Relaxed structures: Au3Ir on amorphous Al2O3

The learned potential PET-MAD made the oxide and the electrode by melting and quenching. DFT then relaxed the atoms toward forces of 0.1 eV/Å.

A periodic stack of oxide and electrode (Al58Au56Ir19O87), relaxed in r2SCAN:
220
Lattice="10.5 0 0 0 10.5 0 0 0 27.7101" pbc="T T T"
Al 9.656 3.515 0.282
O 6.714 5.976 0.54
O 1.625 6.185 0.488
Al 10.47 6.548 0.576
O 0.943 3.404 0.949
O 8.804 2.094 1.043
O 4.129 1.796 1.097
O 3.8 4.755 1.159
O 9.586 5.123 1.217
O 2.47 9.768 1.201
O 6.241 3.584 1.312
O 6.371 0.314 1.356
Al 7.028 1.958 1.352
Al 9.647 0.573 1.497
Al 4.619 10.493 1.513
O 0.005 7.952 1.734
Al 7.019 9.169 1.67
Al 4.606 3.348 1.926
Al 2.507 5.719 1.881
O 5.207 8.753 1.853
O 0.636 1.195 2.136
Al 1.605 8.541 2.218
Al 6.72 6.077 2.326
O 8.678 9.811 2.331
O 7.547 7.637 2.55
O 2.813 7.341 2.596
Al 1.067 3.038 2.683
Al 2.163 0.545 2.816
Al 9.311 4.898 2.955
O 3.918 0.227 3.131
Al 4.456 7.776 3.137
Al 9.194 8.102 3.051
O 7.171 2.044 3.164
O 1.827 4.782 3.219
O 7.601 4.817 3.196
O 5.224 6.196 3.248
O 10.056 3.43 3.548
O 2.282 2.146 3.613
O 5.01 3.538 3.611
O 9.705 6.405 3.647
O 1.318 9.642 3.603
Al 6.827 3.543 4.203
Al 7.682 1.101 4.57
O 4.508 8.689 4.641
O 9.462 0.773 4.689
Al 4.601 4.91 4.702
Al 4.65 10.47 4.733
O 9.624 8.496 4.785
Al 2.049 5.248 4.986
Al 0.104 9.927 4.968
O 6.297 0.262 5.067
Al 9.802 2.513 5.102
O 3.483 6.307 5.136
O 8.057 2.746 5.349
Al 2.477 2.346 5.38
Al 9.738 6.774 5.391
O 3.184 3.946 5.475
O 6.136 4.651 5.526
O 3.389 0.805 5.778
O 0.709 5.923 5.822
O 0.825 2.682 5.877
Al 4.214 7.649 6.055
O 8.429 6.25 6.316
O 0.929 10.145 6.424
Al 6.83 5.812 6.664
O 5.648 7.065 6.777
Al 2.534 10.222 6.982
O 3.29 8.669 7.073
Au 0.846 4.855 7.772
Au 2.795 2.709 8.503
Au 5.524 2.54 8.66
Au 8.343 10.115 8.871
Au 5.622 10.371 8.874
Au 8.217 2.315 9.007
Au 6.501 5.023 9.107
Au 5.869 7.696 9.138
Au 0.407 9.179 9.129
Au 3.491 5.274 9.151
Au 8.633 7.364 9.217
Au 0.343 1.493 9.3
Au 2.999 7.944 9.345
Au 2.919 0.227 9.444
Ir 0.663 6.529 9.822
Ir 9.127 4.727 9.888
Ir 1.104 4.016 10.234
Au 4.218 3.348 11.034
Au 7.023 8.992 11.322
Ir 9.265 0.352 11.372
Au 5.774 0.992 11.383
Au 7.101 3.416 11.406
Au 4.622 6.569 11.452
Ir 1.229 10.197 11.643
Ir 9.832 2.871 11.732
Au 7.494 6.236 11.652
Ir 9.879 8.175 11.66
Au 3.981 9.378 11.724
Ir 1.899 7.481 11.933
Ir 1.847 2.301 12.079
Ir 10.413 5.525 12.06
Au 3.078 4.664 13.178
Au 7.815 1.674 13.467
Ir 0.023 1.023 13.585
Au 4.565 2.239 13.582
Ir 8.579 4.376 13.64
Au 5.833 4.73 13.559
Ir 8.596 9.527 13.552
Ir 0.63 8.874 13.82
Au 2.725 0.211 13.887
Ir 0.599 3.767 13.858
Ir 9.181 6.954 13.941
Au 6.488 7.499 13.877
Au 5.765 10.184 13.886
Au 3.774 7.413 13.962
Ir 1.205 6.406 14.265
Au 1.613 2.029 15.798
Au 9.373 2.23 15.847
Ir 9.873 5.094 15.774
Au 6.648 1.336 15.996
Au 7.222 4.168 16.039
Au 4.948 5.928 16.036
Au 2.427 8.598 16.013
Au 2.262 4.8 16.086
Ir 10.352 7.723 16.123
Au 4.518 3.175 16.157
Au 5.41 8.69 16.24
Au 8.755 9.943 16.158
Au 3.867 0.485 16.325
Au 7.723 6.962 16.339
Au 0.105 3.088 18.294
Au 0.67 5.898 18.27
Au 3.394 6.663 18.344
Au 7.746 2.295 18.475
Au 2.905 3.827 18.523
Au 5.723 4.473 18.549
Au 1.272 8.721 18.514
Au 6.953 10.059 18.452
Au 9.854 0.359 18.565
Au 2.098 1.018 18.601
Au 8.524 5.044 18.558
Au 6.18 7.307 18.638
Au 9.079 8.03 18.648
Au 4.96 1.642 18.709
Au 4.088 9.378 18.729
O 2.524 3.761 20.727
Al 8.022 4.569 21.029
O 6.438 5.26 21.085
O 8.843 8.19 21.22
O 3.39 9.005 21.225
Al 1.51 2.509 21.399
O 8.021 2.775 21.364
Al 2.047 5.311 21.375
O 6.352 10.28 21.393
O 0.043 3.48 21.533
O 1.091 6.876 21.467
O 3.564 6.187 21.608
O 0.419 1.034 21.7
Al 7.378 8.856 21.817
Al 6.892 1.46 21.881
Al 5.289 6.198 21.928
Al 4.784 9.592 22.003
O 9.14 5.52 22.133
Al 9.925 7.147 22.114
Al 9.497 2.051 22.196
Al 2.492 7.851 22.206
O 5.758 7.956 22.158
O 5.482 2.208 22.399
O 8.313 0.742 22.813
O 2.503 1.809 22.781
Al 1.432 0.388 23.005
O 1.456 9.127 23.022
Al 10.266 4.452 23.129
O 1.509 4.872 23.097
Al 4.144 2.095 23.448
O 4.268 10.456 23.455
O 7.568 8.762 23.568
O 9.761 2.869 23.745
O 5.779 5.957 23.682
O 3.016 7.142 23.816
O 4.066 3.967 23.885
O 10.148 7.457 23.936
Al 2.891 5.325 24.046
Al 6.31 7.623 24.152
Al 8.183 10.292 24.341
Al 5.686 4.391 24.524
O 0.621 0.322 24.587
O 7.092 3.315 24.645
Al 0.591 8.932 24.594
O 9.537 5.039 24.779
O 6.636 0.065 25.149
O 4.997 8.439 25.082
Al 4.906 10.258 25.098
O 4.788 1.734 25.151
Al 8.923 3.376 25.243
Al 9.123 6.661 25.22
O 9.355 9.36 25.356
O 8.622 1.428 25.534
Al 6.792 1.78 25.534
O 7.337 6.984 25.551
Al 3.42 7.487 25.572
O 2.803 5.718 25.744
O 2.026 8.729 25.937
Al 10.306 0.947 26.092
O 5.434 4.639 26.293
O 10.486 2.847 26.434
O 3.218 3.265 26.801
O 4.14 0.013 26.854
O 1.547 0.991 26.904
O 8.314 3.993 26.904
O 9.697 7.255 26.861
Al 4.445 1.917 26.953
Al 3.826 5.115 27.041
O 4.487 6.969 27.034
Al 8.95 8.905 27.006
Al 6.279 7.239 27.058
Al 2.436 10.018 27.124
O 6.265 2.135 27.167
Al 1.624 2.72 27.191
Al 6.7 4.313 27.483
O 9.815 10.34 27.592
O 7.325 8.63 27.664

A periodic stack of oxide and electrode (Al58Au56Ir19O87), relaxed in r2SCAN:
220
Lattice="10.5 0 0 0 10.5 0 0 0 28.3341" pbc="T T T"
O 6.515 4.28 0.247
Al 3.158 6.596 0.217
O 9.326 5.192 0.314
Al 0.59 1.194 0.421
O 6.772 6.769 0.43
Al 6.055 2.583 0.519
O 3.152 4.882 0.556
O 4.282 2.151 0.671
O 1.994 0.06 0.833
Al 3.824 0.401 0.831
O 1.315 6.809 0.946
Al 2.975 3.298 1.038
Al 1.412 8.636 1.036
Al 7.74 5.458 1.176
Al 5.949 8.303 1.152
O 10.054 8.951 1.285
Al 10.439 5.946 1.48
O 4.359 7.352 1.512
O 5.215 10.125 1.631
O 10.427 1.84 1.92
O 6.503 2.121 2.148
O 9.022 6.783 2.24
O 8.329 10.44 2.533
O 6.898 8.342 2.618
Al 6.575 0.379 2.677
O 2.551 2.991 2.738
O 0.523 4.798 2.659
O 2.219 8.539 2.664
Al 8.747 8.66 2.695
O 7.632 4.782 2.779
Al 0.771 3.074 2.906
Al 3.547 7.289 3.125
Al 9.477 1.104 3.375
Al 6.889 3.357 3.549
O 2.946 5.703 3.685
Al 8.335 6.172 3.85
O 8.106 2.101 4.037
O 5.144 3.629 4.084
Al 1.328 9.066 4.072
Al 3.324 3.887 4.184
O 10.454 10.171 4.176
O 0.121 2.265 4.288
Al 1.1 5.645 4.273
O 6.135 10.277 4.261
O 8.659 8.041 4.392
Al 6.332 8.35 4.375
O 4.483 8.069 4.47
O 6.67 6.54 4.59
O 9.769 5.547 4.721
O 1.161 7.428 4.783
O 1.684 4.131 5.11
O 2.47 9.933 5.077
O 7.361 4.022 5.372
O 3.624 2.452 5.613
Al 8.181 2.411 5.843
Al 0.662 2.852 5.846
Al 5.276 3.176 5.9
Al 3.666 8.829 5.875
Al 10.359 0.039 6.034
Al 6.188 0.09 6.012
Al 2.979 0.884 6.048
Al 6.63 5.52 6.032
O 8.863 0.821 6.228
Al 8.493 8.125 6.187
O 6.887 8.907 6.165
O 6.419 1.835 6.274
O 1.228 1.238 6.444
Al 9.543 5.242 6.46
O 4.447 10.335 6.477
O 9.642 3.457 6.553
Al 1.04 7.557 6.627
O 10.162 8.812 6.604
O 5.243 4.739 6.699
O 8.142 6.374 6.709
O 2.677 7.977 6.985
O 0.437 6.026 7.108
Au 7.127 1.237 9.44
Au 4.327 1.893 9.416
Au 9.934 0.634 9.514
Au 1.561 2.733 9.466
Au 9.205 3.385 9.535
Au 6.408 4.043 9.504
Au 3.68 4.734 9.519
Au 0.92 5.577 9.531
Au 5.69 6.801 9.536
Au 3.009 7.676 9.541
Au 2.243 10.444 9.46
Au 8.574 6.162 9.562
Au 5.158 9.6 9.627
Au 0.16 8.411 9.71
Au 7.913 9.034 9.741
Au 5.885 2.345 11.844
Au 7.233 7.181 11.826
Au 3.921 0.18 11.921
Au 1.032 1.014 11.912
Au 8.646 1.615 11.902
Au 3.191 3.086 11.908
Au 0.391 3.875 11.879
Au 7.984 4.431 11.946
Ir 5.215 5.152 12.01
Au 2.449 5.935 11.951
Au 10.18 6.719 12.005
Ir 4.512 7.874 11.991
Au 1.778 8.69 12.013
Ir 9.092 9.307 12.42
Ir 6.595 9.933 12.434
Ir 4.176 6.27 14.106
Ir 8.642 7.517 14.121
Ir 5.984 8.178 14.143
Ir 3.535 9.027 14.114
Au 2.73 1.418 14.176
Au 10.255 2.201 14.204
Ir 7.373 2.856 14.244
Ir 4.867 3.629 14.205
Au 2.029 4.294 14.207
Au 9.673 4.974 14.167
Ir 6.813 5.572 14.247
Au 0.613 9.84 14.187
Ir 8.138 0.317 14.294
Ir 5.52 0.966 14.265
Ir 7.694 8.944 16.036
Ir 5.162 9.672 16.105
Au 2.836 7.402 16.246
Au 10.434 8.03 16.213
Ir 6.358 4.182 16.346
Ir 3.748 4.801 16.303
Ir 8.265 6.195 16.345
Ir 5.698 6.819 16.333
Au 1.459 2.623 16.441
Au 0.759 5.402 16.426
Au 2.337 10.134 16.357
Au 9.923 0.385 16.48
Au 4.324 2.028 16.464
Au 9.101 3.431 16.495
Au 7.153 1.372 16.616
Au 4.561 8.011 18.626
Au 3.99 0.249 18.688
Au 1.227 0.781 18.732
Au 2.428 5.764 18.716
Au 7.338 7.406 18.663
Au 1.721 8.483 18.727
Au 6.725 10.076 18.653
Au 5.793 2.501 18.825
Au 3.054 3.052 18.814
Au 7.955 4.672 18.773
Au 5.19 5.264 18.759
Au 9.503 9.197 18.838
Au 9.003 1.427 18.905
Au 0.239 3.685 18.867
Au 10.128 6.486 18.883
Au 7.73 2.81 20.706
O 3.794 9.102 21.211
O 0.53 3.082 21.348
O 6.794 7.453 21.455
O 0.883 10.371 21.703
O 2.098 5.632 21.753
Al 5.153 8.245 21.885
Al 0.187 1.518 21.953
O 6.287 3.947 21.977
Al 6.341 5.702 22.026
O 9.888 7.822 22.121
Al 2.438 9.658 22.132
Al 0.891 6.856 22.242
O 9.141 0.761 22.255
O 4.742 6.446 22.254
Al 1.196 4.205 22.437
Al 8.161 7.57 22.573
Al 9.84 9.648 22.667
Al 3.572 5.297 22.937
O 1.988 8.075 22.914
O 6.989 1.328 23.21
O 5.505 9.421 23.192
O 2.642 3.741 23.278
O 7.594 6.064 23.345
O 0.318 5.505 23.423
O 8.206 9.078 23.425
Al 6.104 2.866 23.467
O 2.739 0.188 23.578
Al 8.686 1.805 23.814
O 0.12 1.968 23.775
O 4.899 4.301 24.041
Al 7.017 10.246 24.037
O 4.73 1.749 24.195
O 0.161 9.825 24.229
O 7.747 3.397 24.284
Al 4.433 10.398 24.289
O 3.317 6.192 24.516
Al 2.568 7.748 24.539
Al 1.279 0.761 24.628
Al 3.532 2.942 24.59
Al 7.683 5.066 24.813
Al 0.295 5.85 25.142
O 8.399 0.751 25.261
O 3.564 8.97 25.276
O 1.01 7.447 25.372
O 2.142 2.1 25.459
O 5.927 10.21 25.462
Al 4.494 5.332 25.578
O 9.128 5.572 25.709
Al 0.147 8.998 25.767
O 6.331 5.402 25.941
O 3.61 3.898 26.165
O 1.387 10.216 26.3
O 0.871 4.718 26.418
Al 2.006 3.371 26.68
Al 8.475 1.49 26.846
O 9.445 8.516 26.846
Al 2.922 9.51 26.819
O 9.242 2.969 26.932
Al 9.687 4.552 27.068
O 4.374 6.339 27.158
Al 6.041 10.412 27.167
O 4.281 10.392 27.524
O 6.785 1.499 27.604
Al 5.941 5.713 27.644
O 9.576 0.557 27.954
O 2.572 8.28 27.981
O 7.061 9.34 28.224
Al 8.941 9.389 28.213
O 1.637 2.628 28.27

A periodic stack of oxide and electrode (Al58Au56Ir19O87), relaxed in r2SCAN:
220
Lattice="10.5 0 0 0 10.5 0 0 0 28.1577" pbc="T T T"
O 4.47 1.979 0.043
O 10.047 6.949 0.13
O 6.616 3.705 0.246
O 3.805 4.91 0.202
O 5.799 9.943 0.184
Al 5.679 8.25 0.424
O 0.259 1.229 0.633
Al 4.952 3.619 0.583
Al 0.433 2.996 0.787
O 7.364 7.699 0.809
Al 5.552 0.873 1.046
Al 2.236 4.866 1.042
O 0.32 9.151 1.16
O 4.229 7.93 1.312
Al 7.755 3.162 1.421
O 7.23 1.405 1.621
O 2.018 3.206 1.654
O 9.508 3.532 1.688
O 1.498 6.181 1.916
Al 0.127 7.424 1.878
Al 0.619 0.152 2.041
O 4.634 3.594 2.358
O 4.559 0.988 2.517
O 9.101 6.512 2.572
Al 7.495 7.301 2.635
Al 3.17 2.349 2.735
O 5.924 6.398 2.674
Al 7.91 0.266 2.807
O 2.139 0.604 2.762
O 7.45 4.18 2.817
Al 4.4 7.317 2.902
O 9.677 0.277 3.021
O 7.317 9.095 3.063
Al 5.8 4.681 3.185
Al 9.199 4.785 3.236
Al 3.613 10.349 3.463
O 3.486 6.004 3.647
Al 1.672 6.187 3.745
O 0.73 7.79 3.659
O 0.364 4.935 4.017
O 4.182 8.756 3.958
O 2.616 2.954 4.342
O 7.699 0.868 4.435
O 7.395 7.145 4.674
Al 9.634 0.456 4.828
O 5.763 4.756 4.915
Al 7.375 8.872 4.89
O 3.596 0.605 5.037
O 10.131 2.129 5.014
O 8.619 4.62 5.024
Al 0.005 8.409 5.213
O 8.984 9.347 5.306
O 0.744 10.08 5.38
Al 1.155 2.89 5.465
Al 3.747 5.695 5.521
Al 7.23 5.647 5.573
O 1.989 5.987 5.567
Al 3.665 2.344 5.739
Al 0.292 5.542 5.833
Al 4.535 8.718 5.834
O 6.116 9.726 5.827
Al 6.751 1.024 5.925
O 4.754 7.018 6.017
Al 2.237 0.102 6.138
O 5.424 2.175 6.071
Al 9.056 3.209 6.07
O 10.092 7.05 6.179
O 3.866 4.106 6.395
O 2.107 1.836 6.571
Al 5.63 3.882 6.649
O 0.171 3.952 6.569
O 8.011 1.984 6.721
O 3.097 9.216 6.696
O 7.016 4.828 7.099
Au 2.571 8.402 8.805
Au 10.302 8.555 8.928
Au 7.798 7.19 9.006
Au 5.361 8.44 8.961
Au 7.782 9.906 9.085
Au 10.223 0.724 9.18
Au 5.2 0.573 9.285
Au 7.637 2.133 9.327
Au 5.044 3.22 9.348
Au 10.24 5.915 9.306
Au 2.429 0.51 9.444
Au 2.469 5.783 9.409
Au 5.232 5.848 9.387
Au 2.316 3.17 9.561
Au 10.102 3.314 9.815
Au 7.651 4.768 10.257
Au 3.855 9.16 11.232
Au 1.445 7.721 11.257
Au 9.739 9.6 11.538
Au 6.671 9.966 11.684
Au 3.422 1.727 11.761
Au 6.324 2.336 11.817
Au 3.836 6.009 11.82
Au 0.494 1.582 11.908
Au 7.971 7.443 11.883
Au 10.233 5.759 12.178
Au 1.948 3.986 12.46
Au 8.748 3.472 12.605
Ir 6.404 5.345 12.734
Ir 5.548 7.802 13.029
Au 1.785 9.793 13.171
Au 8.483 0.773 13.299
Ir 4.601 10.499 13.447
Ir 4.539 3.4 13.634
Au 1.854 6.755 13.843
Au 9.906 8.131 13.855
Ir 8.338 5.689 14.384
Ir 6.263 1.618 14.51
Ir 4.51 5.939 14.489
Au 0.184 4.32 14.57
Au 0.297 1.355 14.654
Ir 2.921 1.658 14.679
Ir 3.824 8.525 14.861
Ir 6.463 9.36 14.89
Ir 6.503 4.162 15.046
Ir 2.79 4.198 15.354
Au 9.048 10.008 15.845
Ir 7.906 7.523 15.864
Au 8.532 2.355 15.984
Au 1.727 9.848 16.05
Ir 4.63 0.335 16.081
Ir 2.847 6.688 16.417
Ir 5.496 7.328 16.415
Au 0.177 7.444 16.37
Ir 5.908 2.485 16.926
Au 0.677 2.868 16.913
Ir 4.79 4.854 16.892
Au 9.259 5.081 16.89
Ir 3.428 2.455 17.056
Au 6.698 9.567 17.647
Au 3.727 8.88 17.956
Au 10.106 0.77 18.639
Au 7.169 4.274 18.627
Au 1.363 6.059 18.573
Au 6.908 6.959 18.671
Au 2.224 0.725 18.76
Au 7.563 1.432 18.769
Au 1.037 8.781 18.766
Au 4.896 0.731 18.989
Au 4.147 6.307 19.047
Au 2.002 3.508 19.212
Au 9.714 3.489 19.241
Au 8.848 8.906 19.186
Au 4.676 3.556 19.363
Au 9.332 6.211 19.604
O 3.548 7.255 21.059
O 5.121 9.994 21.146
O 1.86 4.598 21.396
O 8.827 2.801 21.464
Al 2.28 6.242 21.688
Al 3.986 8.811 21.73
O 0.703 7.11 21.799
O 0.752 1.848 21.931
O 5.908 2.364 21.866
O 2.365 9.675 21.878
Al 7.365 3.443 21.982
O 7.226 5.247 22.012
Al 8.598 6.414 22.007
Al 6.092 0.567 22.082
Al 0.798 8.834 22.086
O 10.076 10.096 22.102
Al 9.531 1.424 22.286
O 7.807 0.48 22.396
O 3.126 2.144 22.378
Al 1.658 3.268 22.405
O 8.01 7.961 22.428
Al 2.027 0.761 22.531
Al 4.552 3.002 22.815
O 4.585 4.718 22.799
Al 8.578 9.476 22.886
Al 6.133 5.156 23.416
O 4.366 8.374 23.421
O 9.482 5.943 23.548
O 2.366 6.352 23.513
O 5.395 0.375 23.711
O 7.086 3.603 23.841
Al 0.635 6.733 23.834
O 0.645 8.49 23.854
O 9.648 2.061 24.047
O 1.488 0.516 24.203
O 1.598 3.445 24.192
Al 3.831 6.852 24.369
O 5.733 6.41 24.546
O 8.959 9.737 24.605
O 4.528 2.865 24.663
Al 4.759 9.477 24.806
Al 8.275 2.763 24.922
Al 0.255 9.83 24.966
Al 5.514 1.471 25.087
Al 0.792 1.966 25.066
Al 3.026 3.692 25.269
Al 9.172 5.626 25.303
O 6.435 9.051 25.526
O 7.233 1.387 25.629
O 0.345 6.15 25.59
O 3.545 5.366 25.659
O 3.614 8.22 25.703
Al 6.497 7.307 25.819
O 4.405 0.397 25.93
O 8.884 4.048 25.885
Al 7.851 10.161 25.903
O 10.477 0.815 26.179
O 8.161 6.887 26.205
O 2.326 2.405 26.328
O 0.701 8.918 26.45
Al 2.37 8.674 26.927
Al 3.297 1.112 27.102
Al 3.874 6.232 27.176
O 5.446 7.046 27.221
Al 0.729 6.144 27.282
O 8.769 9.563 27.337
O 2.292 6.973 27.541
Al 0.111 10.235 27.629
Al 8.636 7.813 27.742
O 2.425 10.245 27.709
O 0.952 4.503 27.976

A periodic stack of oxide and electrode (Al58Au56Ir19O87), relaxed in r2SCAN:
220
Lattice="10.5 0 0 0 10.5 0 0 0 28.9032" pbc="T T T"
O 8.18 9.541 0.015
Al 3.954 1.284 0.202
O 4.822 2.858 0.196
O 5.935 7.537 0.345
Al 9.526 5.228 0.407
Al 2.341 5.365 0.473
O 5.264 10.443 0.454
O 8.9 3.522 0.6
Al 4.65 8.795 0.572
Al 6.496 3.223 0.687
Al 9.992 9.524 0.737
O 10.085 0.772 0.912
O 7.334 1.677 0.896
O 0.677 4.924 0.909
O 1.388 9.484 0.902
Al 6.971 10.468 0.876
O 2.454 7.029 1.04
O 8.498 6.366 1.06
Al 1.461 0.747 1.457
Al 9.092 2.027 1.639
O 6.072 4.804 1.598
Al 6.902 6.503 1.562
O 3.316 1.248 2.008
O 2.866 4.457 1.978
O 4.137 8.833 2.26
O 9.569 8.88 2.305
O 0.668 2.372 2.407
Al 1.143 4.078 2.465
O 6.891 9.756 2.531
Al 4.534 4.665 2.581
Al 3.094 7.451 2.647
O 4.421 6.332 3.149
O 8.396 1.928 3.216
O 7.109 7.248 3.205
O 1.173 10.471 3.232
Al 0.449 8.872 3.436
Al 5.288 9.584 3.428
Al 3.949 1.896 3.513
Al 8.181 8.806 3.468
O 4.84 3.431 3.764
O 1.777 7.701 3.798
O 5.312 0.798 3.865
O 0.369 4.586 3.882
Al 0.979 1.529 3.971
Al 7.104 1.236 4.137
Al 5.721 6.898 4.303
O 2.483 2.349 4.475
O 9.621 8.417 4.595
O 5.238 8.475 4.732
O 7.894 10.271 4.851
O 6.125 5.451 5.224
O 0.059 1.079 5.357
O 6.814 2.408 5.434
O 2.602 5.452 5.423
Al 0.014 4.765 5.548
Al 1.856 7.003 5.546
Al 5.554 3.72 5.65
Al 2.651 3.741 5.751
Al 9.173 0.137 5.99
O 8.863 4.376 6.042
O 0.212 6.447 6.079
Al 9.507 7.731 6.217
Al 7.465 5.495 6.433
O 4.121 3.314 6.477
O 0.975 3.49 6.465
O 1.999 8.425 6.522
Al 7.941 2.962 6.667
O 7.993 7.084 6.658
Al 0.359 1.907 6.939
O 9.866 9.322 6.993
O 9.02 1.643 7.104
O 6.714 4.106 7.256
Al 1.113 9.478 7.529
O 1.314 0.699 7.715
Au 2.214 3.478 9.746
Au 5.025 4.044 9.698
Au 0.079 5.507 9.785
Au 2.91 6.178 9.767
Au 8.423 7.611 9.818
Au 0.849 8.345 9.842
Au 3.63 8.916 9.809
Au 4.283 1.253 9.924
Au 7.046 1.947 9.886
Au 5.691 6.849 9.898
Au 6.321 9.621 9.857
Au 9.821 2.768 10.018
Au 7.822 4.848 9.967
Au 9.049 10.413 10.055
Au 1.376 0.849 10.174
Au 4.499 5.328 12.141
Au 10.015 7.112 12.115
Au 6.597 3.571 12.232
Au 1.644 4.86 12.188
Au 3.211 10.277 12.247
Au 3.475 2.577 12.312
Au 2.703 7.518 12.282
Au 7.8 8.977 12.258
Au 0.327 9.819 12.287
Au 5.919 0.725 12.359
Ir 9.399 4.345 12.361
Au 8.595 1.578 12.497
Ir 0.723 2.211 12.712
Au 5.384 8.705 13.754
Au 6.993 5.686 13.98
Ir 2.148 0.905 14.547
Ir 9.63 5.86 14.458
Ir 7.588 0.001 14.593
Au 4.532 3.543 14.626
Ir 1.809 3.575 14.648
Ir 1.729 6.237 14.577
Ir 0.014 8.338 14.63
Ir 2.543 8.947 14.586
Ir 10.14 0.507 14.655
Ir 9.721 3.243 14.677
Au 4.471 6.318 14.684
Ir 7.944 8.059 14.843
Au 7.101 2.839 14.856
Au 4.838 0.657 14.959
Ir 0.702 1.96 16.499
Ir 0.38 4.75 16.451
Ir 8.347 4.755 16.461
Au 4.391 8.426 16.545
Ir 8.657 1.294 16.575
Ir 1.635 7.69 16.689
Au 3.067 5.151 16.828
Ir 9.563 7.128 16.756
Ir 10.226 9.677 16.836
Au 3.353 2.373 16.862
Au 6.63 6.87 17.022
Au 6.924 9.559 17.046
Au 5.725 4.315 17.059
Au 2.459 10.317 17.209
Au 5.974 1.593 17.351
Au 8.514 3.1 18.714
Au 0.875 3.207 18.95
Au 0.951 5.946 18.88
Au 3.472 7.182 18.915
Au 8.6 5.855 19.006
Au 10.204 0.739 19.093
Au 8.7 8.681 19.115
Au 0.928 8.711 19.266
Au 7.468 0.654 19.546
Au 3.332 1.863 19.556
Au 3.389 4.547 19.596
Au 5.834 5.86 19.589
Au 5.988 8.656 19.606
Au 5.893 3.09 19.822
Au 3.441 9.703 19.783
O 9.146 5.661 21.112
Au 5.303 0.616 21.205
O 0.685 8.199 21.629
O 0.454 2.785 21.75
Al 10.081 4.323 21.755
Al 10.103 6.895 21.913
O 9.158 0.363 21.992
O 2.43 1.036 22.372
O 0.732 5.494 22.409
O 3.273 4.129 22.492
O 6.527 5.664 22.498
Al 9.636 1.872 22.622
Al 2.108 2.709 22.566
O 8.723 3.487 22.66
Al 4.895 4.887 22.784
O 8.743 7.807 22.765
Al 1.497 8.548 23.119
O 3.154 9.065 23.128
Al 9.137 9.55 23.117
O 3.992 6.33 23.294
Al 3.628 0.343 23.435
Al 7.456 4.42 23.428
Al 2.296 5.496 23.449
Al 7.28 7.02 23.421
O 5.915 3.638 23.815
Al 4.266 7.958 24.045
O 6.08 8.132 24.012
O 0.239 9.473 23.979
O 1.505 3.392 24.093
O 1.575 7.064 24.121
O 9.8 1.744 24.37
O 3.805 1.947 24.352
O 7.979 10.005 24.368
O 7.963 5.743 24.566
O 4.605 10.059 24.78
Al 5.401 2.367 25.037
Al 6.348 9.751 25.047
Al 0.119 3.084 25.378
Al 2.861 3.261 25.363
O 2.67 5.171 25.392
Al 8.549 0.986 25.508
O 6.709 1.254 25.469
O 10.406 4.933 25.466
Al 1.069 6.308 25.698
O 3.751 7.803 25.729
Al 0.22 9.237 25.73
O 10.168 7.5 25.845
Al 8.998 6.093 26.05
O 4.5 3.354 26.203
O 1.566 2.428 26.325
O 9.118 2.498 26.502
O 1.673 9.877 26.473
O 9.326 10.085 26.465
Al 4.038 9.458 26.571
Al 3.499 6.271 26.699
O 5.893 9.04 26.708
O 7.882 7.328 26.914
O 5.286 5.971 26.974
O 3.851 0.656 27.24
Al 2.099 0.963 27.159
O 1.819 6.787 27.295
Al 6.204 7.404 27.401
Al 8.834 8.692 27.514
O 9.16 5.133 27.578
Al 8.47 3.523 27.715
Al 4.978 4.182 27.671
O 6.759 3.803 27.909
O 3.409 4.964 28.094
O 3.517 8.635 28.168
O 10.364 8.328 28.336
Al 1.744 8.194 28.567
O 2.119 1.425 28.834
